Relaxed surfaces of K7SrAl8O15N (P-1)

Miller indices refer to the conventional cell with roughly a = 5.4 Å, b = 10.9 Å, c = 15.4 Å, alpha = 90.0°, beta = 90.0°, gamma = 90.0°. A slab's termination, or an adsorbate's site, needn't be the most stable one. Unless it was free, the lattice is the bulk crystal's, which may come from another functional.

A (01-1) slab (32 Al, 28 K, 4 N, 60 O and 4 Sr atoms), relaxed in r2SCAN with the first 68 atoms held:
128
Lattice="5.4598 0 0 -0.0318 18.83 0 0 0 33.4079" pbc="T T F"
O 0.859 4.448 12.09
O 4.445 18.44 12.231
O 0.851 13.037 12.328
O 4.469 8.199 12.47
K 1.25 16.614 12.566
K 4.236 2.437 12.875
K 1.348 7.087 12.885
K 3.734 11.783 12.892
Al 1.38 4.108 13.748
O 1.469 2.373 13.944
O 2.926 4.907 14.007
O 2.382 9.325 14.008
Al 1.05 13.381 14.031
Al 4.037 18.137 13.957
Al 4.019 8.674 14.094
O 2.2 14.714 14.32
O 4.604 16.449 14.262
N 2.317 18.324 14.44
O 0.207 4.87 14.821
O 5.101 9.89 14.772
O 4.954 13.783 14.789
O 1.651 11.958 14.878
O 5.122 0.317 14.976
Al 1.342 0.909 14.954
Al 3.79 15.082 15.014
Al 1.338 10.239 15.082
Al 4.079 5.522 15.184
O 4.104 7.305 15.221
Sr 1.098 16.739 15.851
K 4.054 2.46 16.16
K 1.448 6.972 16.194
K 3.974 11.818 16.234
O 1.648 1.457 16.629
O 1.783 9.778 16.731
O 3.413 15.515 16.677
O 3.58 5.006 16.779
K 1.174 4.003 17.248
K 1.222 13.475 17.174
K 3.748 18.321 17.214
Sr 4.099 8.554 17.557
Al 1.15 0.942 18.224
O 1.092 17.988 18.187
Al 3.858 15.054 18.326
O 0.106 6.146 18.432
Al 1.407 10.211 18.394
Al 3.886 5.554 18.454
O 3.545 13.335 18.53
O 5.021 1.594 18.587
O 0.243 11.511 18.619
O 0.095 15.403 18.636
N 2.88 6.97 18.968
O 0.592 8.844 19.146
O 2.996 10.579 19.088
Al 1.177 16.619 19.314
O 2.302 1.556 19.401
Al 4.146 11.913 19.377
O 2.814 15.968 19.4
O 3.759 4.09 19.464
Al 1.159 7.156 19.451
Al 3.848 2.355 19.66
K 0.992 4.027 20.533
K 1.462 13.51 20.515
K 3.849 18.206 20.523
K 3.946 8.68 20.842
O 0.728 17.095 20.938
O 4.345 12.256 21.08
O 0.751 6.854 21.177
O 4.369 2.015 21.318
K 4.217 6.83 7.652
O 1.769 7.622 7.727
K 1.556 0.005 7.904
O 1.972 16.181 7.933
K 1.321 10.03 8.2
Sr 3.993 15.094 8.662
Al 1.302 7.173 9.323
O 0.821 5.478 9.504
Al 1.41 16.341 9.551
O 3.505 0.634 9.674
O 0.279 12.061 9.696
Al 3.971 2.266 9.808
O 5.341 8.182 9.772
O 0.184 17.593 9.779
O 0.142 2.646 9.958
Al 4.061 11.849 9.974
N 3.004 13.239 10.07
O 0.589 14.928 10.226
O 2.81 3.38 10.291
Al 1.162 4.054 10.405
O 2.928 16.735 10.445
O 2.535 7.634 10.529
Al 4.131 18.035 10.545
O 3.641 10.306 10.601
Al 1.243 13.302 10.562
Al 3.985 8.556 10.787
K 3.981 5.568 11.466
K 1.459 0.827 11.638
K 1.119 10.021 11.602
K 4.064 14.883 12.02
K 1.133 10.41 21.388
K 3.769 5.636 21.77
K 4.078 15.272 21.806
K 1.247 0.895 21.942
Al 1.211 16.737 22.621
Al 3.953 11.991 22.846
O 1.555 14.987 22.806
Al 1.066 7.258 22.863
O 2.661 17.66 22.879
Al 4.066 2.41 23.003
O 2.269 8.558 22.963
O 2.418 3.083 23.117
O 4.607 10.365 23.182
N 2.192 12.054 23.337
Al 1.135 13.444 23.434
O 5.086 3.817 23.45
Al 1.257 4.197 23.6
O 5.012 7.7 23.629
O 5.315 17.111 23.636
O 1.723 5.829 23.734
O 4.918 13.232 23.712
O 4.407 0.986 23.904
Al 3.786 8.952 23.857
Al 3.894 18.12 24.085
Sr 1.203 10.199 24.746
K 3.875 15.263 25.208
K 3.672 6.459 25.504
O 3.224 9.112 25.475
O 3.428 17.671 25.68
K 0.98 18.463 25.756

A (01-1) slab (32 Al, 28 K, 4 N, 60 O and 4 Sr atoms), relaxed in r2SCAN with the first 68 atoms held:
128
Lattice="5.4598 0 0 -0.0318 18.83 0 0 0 33.1598" pbc="T T F"
O 1.648 1.457 12.08
O 3.413 15.515 12.129
O 3.58 5.006 12.231
O 1.783 9.778 12.183
K 1.222 13.475 12.626
K 1.174 4.003 12.7
K 3.748 18.321 12.665
Sr 4.099 8.554 13.008
O 1.092 17.988 13.638
Al 1.15 0.942 13.676
Al 1.407 10.211 13.845
Al 3.858 15.054 13.778
Al 3.886 5.554 13.906
O 0.106 6.146 13.884
O 5.021 1.594 14.039
O 3.545 13.335 13.982
O 0.243 11.511 14.071
O 0.095 15.403 14.087
N 2.88 6.97 14.42
O 2.996 10.579 14.539
O 0.592 8.844 14.598
Al 4.146 11.913 14.829
Al 1.177 16.619 14.766
O 2.302 1.556 14.853
O 3.759 4.09 14.915
Al 1.159 7.156 14.903
O 2.814 15.968 14.851
Al 3.848 2.355 15.111
K 0.992 4.027 15.984
K 1.462 13.51 15.967
K 3.849 18.206 15.975
K 3.946 8.68 16.294
O 0.728 17.095 16.39
O 4.345 12.256 16.531
O 0.751 6.854 16.629
O 4.369 2.015 16.77
K 1.15 10.43 16.866
K 1.248 0.903 17.185
K 3.634 5.6 17.193
K 4.105 15.083 17.176
Al 1.248 16.755 18.048
O 1.337 15.02 18.245
O 2.282 3.141 18.309
Al 0.95 7.197 18.331
Al 3.937 11.954 18.257
O 2.795 17.553 18.307
Al 3.919 2.491 18.394
O 2.1 8.53 18.62
O 4.504 10.265 18.562
N 2.217 12.14 18.74
O 5.001 3.706 19.072
O 4.854 7.599 19.089
O 0.075 17.516 19.121
O 1.551 5.775 19.178
Al 3.69 8.899 19.314
O 4.991 12.963 19.276
Al 1.211 13.555 19.254
Al 1.238 4.055 19.382
O 4.004 1.121 19.521
Al 3.947 18.168 19.484
Sr 0.998 10.556 20.152
K 1.348 0.789 20.494
K 3.874 5.635 20.534
K 3.922 15.107 20.46
O 1.516 14.104 20.929
O 1.683 3.595 21.031
O 3.313 9.332 20.977
O 3.448 17.653 21.08
K 1.555 8.384 7.337
K 1.025 15.728 7.673
O 4.492 8.541 7.829
O 0.552 13.293 7.882
K 4.143 11.449 7.985
K 4.229 2.507 8.472
O 1.522 2.337 9.33
O 3.061 4.736 9.457
Al 4.071 8.674 9.485
Al 1.07 13.356 9.5
Al 1.566 4.006 9.636
O 2.374 9.198 9.586
O 4.618 16.524 9.704
Al 3.897 18.077 9.747
O 2.307 14.668 9.776
N 2.185 18.238 9.956
O 4.994 0.539 10.202
O 0.205 4.718 10.301
O 1.64 11.931 10.333
Al 1.291 0.884 10.387
O 5.073 9.838 10.396
Al 3.86 15.053 10.443
Al 1.325 10.216 10.53
Al 4.119 5.54 10.645
O 4.179 7.254 10.623
O 5.232 14.021 10.584
Sr 1.132 16.353 11.288
K 1.439 7.211 11.371
K 3.968 11.832 11.605
K 4.052 2.502 11.777
K 1.044 16.608 21.383
K 1.129 7.278 21.555
K 3.658 11.899 21.789
Sr 3.965 2.757 21.871
O 0.918 11.855 22.537
Al 0.977 13.57 22.515
O 5.324 5.089 22.576
Al 3.771 8.894 22.63
Al 1.236 4.057 22.716
O 3.456 7.179 22.827
O 0.023 9.271 22.764
Al 3.806 18.226 22.772
O 4.891 14.391 22.859
O 0.102 18.571 22.958
N 2.911 0.872 23.204
Al 1.199 1.033 23.413
O 2.789 4.442 23.383
O 0.479 2.585 23.456
Al 3.53 15.104 23.524
O 2.722 9.912 23.574
Al 4.027 5.754 23.66
Al 1.026 10.436 23.675
O 2.035 14.373 23.703
O 3.574 16.773 23.83
K 0.867 16.603 24.688
K 0.953 7.661 25.175
O 4.544 5.816 25.278
O 0.604 10.569 25.331
K 4.071 3.382 25.487
K 3.542 10.726 25.823

A (011) slab (32 Al, 28 K, 4 N, 60 O and 4 Sr atoms), relaxed in r2SCAN with the first 68 atoms held:
128
Lattice="5.4598 0 0 -0.2317 18.8405 0 0 0 33.2881" pbc="T T F"
O 1.024 15.606 12.135
O 0.624 7.18 12.21
O 4.536 11.391 12.235
O 4.136 2.965 12.309
Sr 1.029 12.984 12.507
K 3.781 17.876 12.732
K 3.978 8.717 12.946
K 1.48 3.765 12.955
Al 3.722 11.629 13.776
Al 1.109 16.196 13.808
N 2.912 6.37 13.91
Al 1.191 6.887 13.9
O 2.132 10.851 13.884
O 3.345 13.34 13.94
O 0.66 17.884 13.919
Al 4.11 2.318 13.971
O 2.958 1.002 14.145
O 2.746 16.053 14.449
O 0.239 1.753 14.459
O 0.138 5.584 14.499
O 0.027 15.141 14.717
Al 1.412 0.485 14.806
O 0.783 8.405 14.776
O 4.886 10.972 14.92
Al 3.79 14.73 14.939
O 3.612 3.64 15.003
Al 0.982 10.122 15.038
Al 3.918 5.401 15.063
K 1.154 13.107 16.027
K 1.206 3.736 16.106
K 3.666 8.505 16.147
K 4.037 17.932 16.078
O 1.501 0.074 16.504
O 3.477 14.332 16.624
O 1.583 10.429 16.664
O 3.791 5.847 16.785
K 1.394 16.257 17.141
K 4.086 2.185 17.182
K 1.023 6.83 17.211
K 3.906 11.655 17.261
Al 1.374 0.52 18.225
O 1.68 2.281 18.285
Al 1.27 10.031 18.349
Al 4.078 14.64 18.251
O 0.174 13.79 18.368
Al 3.88 5.436 18.482
O 4.277 16.357 18.512
O 5.033 9.621 18.571
O 5.154 0.337 18.789
O 5.053 4.168 18.829
O 2.314 8.709 18.84
O 2.334 4.92 19.143
Al 1.181 3.603 19.317
O 1.715 11.422 19.348
O 4.4 6.878 19.37
O 2.928 13.911 19.404
Al 3.869 17.874 19.388
N 2.148 18.392 19.378
Al 3.951 8.566 19.48
Al 1.338 13.133 19.512
K 3.812 2.156 20.333
K 1.082 16.045 20.342
K 1.279 6.886 20.556
Sr 4.031 11.778 20.781
O 1.156 2.956 20.979
O 0.524 13.37 21.053
O 4.436 17.582 21.078
O 4.036 9.155 21.153
K 1.046 9.032 7.524
O 3.417 8.178 7.777
O 3.71 18.05 7.902
K 1.05 18.534 7.915
K 3.898 5.75 8.142
K 4.002 15.442 8.146
O 1.501 15.053 9.273
Al 4.01 8.506 9.358
O 0.081 7.538 9.531
Al 1.236 13.388 9.631
Al 3.776 18.117 9.611
O 4.919 3.652 9.741
O 4.384 10.17 9.762
Al 1.136 3.809 9.917
O 5.049 13.079 9.984
O 2.238 2.561 10.129
O 4.965 16.939 10.202
O 1.786 5.313 10.33
O 4.438 0.792 10.426
O 2.289 17.556 10.409
Al 4.011 11.706 10.512
N 2.321 12.36 10.523
Al 1.084 16.316 10.485
Al 3.94 2.422 10.624
Al 1.34 7.024 10.607
O 2.917 7.791 10.609
K 1.21 9.923 11.232
K 3.731 14.906 11.517
K 1.263 0.58 11.653
Sr 4.07 5.726 11.875
Sr 1.221 0.195 21.413
K 4.028 5.342 21.636
K 1.329 9.855 21.771
K 3.85 14.839 22.056
Al 1.352 3.5 22.664
O 2.143 16.971 22.679
Al 3.72 17.738 22.681
Al 3.976 8.446 22.803
N 2.739 12.402 22.766
Al 1.049 13.056 22.777
O 0.854 5.129 22.862
O 2.771 7.206 22.879
O 3.506 0.608 22.958
O 0.095 7.823 23.086
O 3.054 3.36 23.16
O 0.011 11.682 23.304
Al 4.156 2.112 23.371
O 0.372 2.269 23.548
O 0.676 14.592 23.526
Al 1.284 6.645 23.677
Al 3.824 11.373 23.657
O 4.979 17.223 23.757
Al 1.05 16.256 23.93
O 3.559 9.709 24.015
K 1.394 0.171 25.146
K 1.058 9.32 25.142
K 4.01 6.228 25.374
O 1.35 6.712 25.386
O 1.644 16.584 25.512
K 4.014 15.73 25.764

A (10-2) slab (48 Al, 42 K, 6 N, 90 O and 6 Sr atoms), relaxed in r2SCAN with the first 69 atoms held:
192
Lattice="10.7954 0 0 -0.1115 18.983 0 0 0 28.746" pbc="T T F"
K 8.13 4.587 12.088
K 5.118 0.057 12.241
K 5.334 9.475 12.246
K 7.866 14.029 12.219
K 10.694 0.017 12.3
Sr 3.004 4.81 12.441
K -0.01 9.524 12.363
K 2.619 14.324 12.51
O 7.636 1.073 12.711
O 8.49 10.776 12.737
O 5.087 6.872 12.793
O 10.686 16.378 12.791
O 10.743 5.783 12.942
O 5.547 15.29 12.941
O 3.109 2.105 13.022
O 2.144 11.385 12.997
K 8.015 7.838 13.224
Sr 7.63 17.352 13.293
K 0.051 3.161 13.434
K 10.644 12.637 13.371
K 5.626 3.121 13.493
K 2.767 8.132 13.515
K 5.299 12.687 13.488
K 2.504 17.575 13.646
Al 7.979 1.431 14.414
Al 5.334 6.338 14.473
O 4.353 10.42 14.517
Al 8.23 11.023 14.46
Al 10.536 15.881 14.476
O 1.068 0.837 14.583
O 6.926 5.508 14.584
Al -0.014 6.394 14.592
O 10.415 8.109 14.644
Al 2.745 11.101 14.624
Al 5.174 15.881 14.579
N 5.554 17.651 14.553
Al 2.572 1.748 14.686
O 8.528 3.083 14.669
O 4.122 5.019 14.707
O 7.776 12.71 14.689
O 8.828 15.435 14.672
O 9.098 0.155 14.877
O 0.804 14.552 14.888
O 3.506 15.44 15.032
O 7.076 9.9 15.141
O 1.597 6.201 15.296
O 9.779 10.788 15.285
O 6.572 1.337 15.466
O 2.166 3.273 15.504
Al 8.122 4.608 15.487
O 1.754 9.905 15.501
O 2.806 12.63 15.484
Al 7.838 14.238 15.549
O 0.168 17.23 15.529
O 3.769 0.849 15.589
O 9.626 5.519 15.59
N 5.029 7.688 15.619
Al 5.409 9.458 15.594
Al 10.597 18.945 15.581
Al 5.36 0.018 15.7
Al 0.047 9.459 15.696
Al 2.353 14.317 15.713
O 6.23 14.919 15.656
Al 2.715 4.925 15.759
K 8.079 7.765 16.527
K 5.068 3.235 16.68
K 10.643 3.195 16.739
K 5.284 12.653 16.685
K 7.816 17.207 16.658
K 7.897 10.602 7.865
K 10.74 6.586 8.02
K 10.307 15.695 7.972
K 5.992 6.246 8.128
K 2.19 11.312 8.111
K 4.913 16.368 8.129
O 4.889 3.227 8.248
O 8.344 7.64 8.231
Sr 2.971 1.641 8.267
O 0.133 13.177 8.338
O 7.525 16.6 8.315
O 0.729 2.597 8.522
O 5.928 12.127 8.476
O 1.982 8.242 8.565
O 3.018 18.195 8.594
K 6.003 0.295 8.846
K 8.314 3.981 8.814
Sr 7.473 14.104 8.907
K 10.685 0.138 8.977
K 2.882 5.002 9.052
K 10.603 9.478 9.129
K 5.116 9.693 9.198
K 2.478 14.442 9.434
Al 5.287 3.111 9.982
O 4.379 7.294 10.004
Al 8.23 7.817 9.964
Al 5.224 12.634 10.04
Al 10.601 12.743 9.993
Al 7.819 17.134 9.954
Al 0.229 3.197 10.087
O 10.49 4.894 10.134
Al 2.705 7.92 10.114
N 5.369 14.448 10.103
O 0.907 16.709 10.056
O 6.913 2.338 10.219
O 8.887 12.258 10.222
Al 2.438 17.659 10.174
O 8.345 18.816 10.225
O 7.803 9.526 10.281
O 4.153 1.769 10.393
O 3.564 12.038 10.375
O 0.824 11.377 10.502
O 8.963 15.926 10.564
O 7.081 6.724 10.712
O 9.81 7.555 10.786
O 9.688 2.285 10.872
Al 8.155 1.391 11.017
N 5.005 4.56 11.014
O 6.389 17.121 10.994
O 2.09 0.135 11.098
O 1.666 3.119 11.088
Al 5.405 6.319 11.13
O 1.812 6.668 11.053
O 2.802 9.381 11.116
Al 7.877 11.076 11.111
O 0.245 14.082 11.091
Al 10.624 15.793 11.142
O 3.577 16.639 11.101
Al 0.1 6.238 11.232
O 6.266 11.767 11.24
Al 2.389 11.078 11.269
Al 5.191 15.821 11.271
Al 2.718 1.741 11.387
K 0.025 12.658 16.69
K 2.647 17.496 16.722
Sr 2.964 7.968 16.76
O 7.582 4.193 17.133
O 8.482 13.959 17.181
O 10.704 0.553 17.252
O 5.121 10.075 17.252
O 10.58 9.029 17.426
O 2.124 14.626 17.43
O 5.595 18.503 17.408
O 2.999 5.309 17.465
K 7.944 11.068 17.632
Sr 7.65 1.533 17.825
K 0.084 6.323 17.941
K 10.573 15.793 17.872
K 5.436 6.29 18.196
K 2.642 1.767 18.438
K 2.764 11.129 18.39
K 5.203 15.832 18.388
Al 7.941 4.574 18.83
Al 10.587 0.049 18.947
O 8.53 6.216 18.939
O 6.813 8.489 18.947
Al 5.345 9.514 18.936
Al 8.152 14.261 18.899
O 4.184 13.432 19.004
Al 5.215 0.006 19.074
N 5.551 1.771 19.088
O 1.027 4.014 19.07
O 3.988 8.343 19.068
Al 10.621 9.541 19.134
Al 2.63 14.23 19.076
O 7.834 15.973 19.055
O 8.759 18.651 19.128
O 9.089 3.309 19.216
Al 2.527 4.937 19.158
O 10.154 11.237 19.242
O 3.428 18.446 19.25
O 0.704 17.675 19.318
O 6.911 13.208 19.45
Al 8.192 7.746 19.554
Al 10.665 2.969 19.712
Al 5.396 12.473 19.747
O 1.553 13.03 19.725
Al 7.625 17.518 19.699
O 6.528 4.5 19.813
O 1.419 9.292 19.772
Al 10.715 12.739 19.796
O 9.614 13.988 19.81
Al 2.293 17.317 19.769
Al 5.304 3.307 19.86
O 3.753 4.004 19.895
O 2.072 6.446 19.905
Al 2.544 8.052 19.904
O 0.303 1.374 19.962
O 2.764 15.72 19.955
O 9.419 8.733 20.123
O 6.078 17.965 20.134
N 5.369 10.798 20.161
K 7.868 10.863 21.113
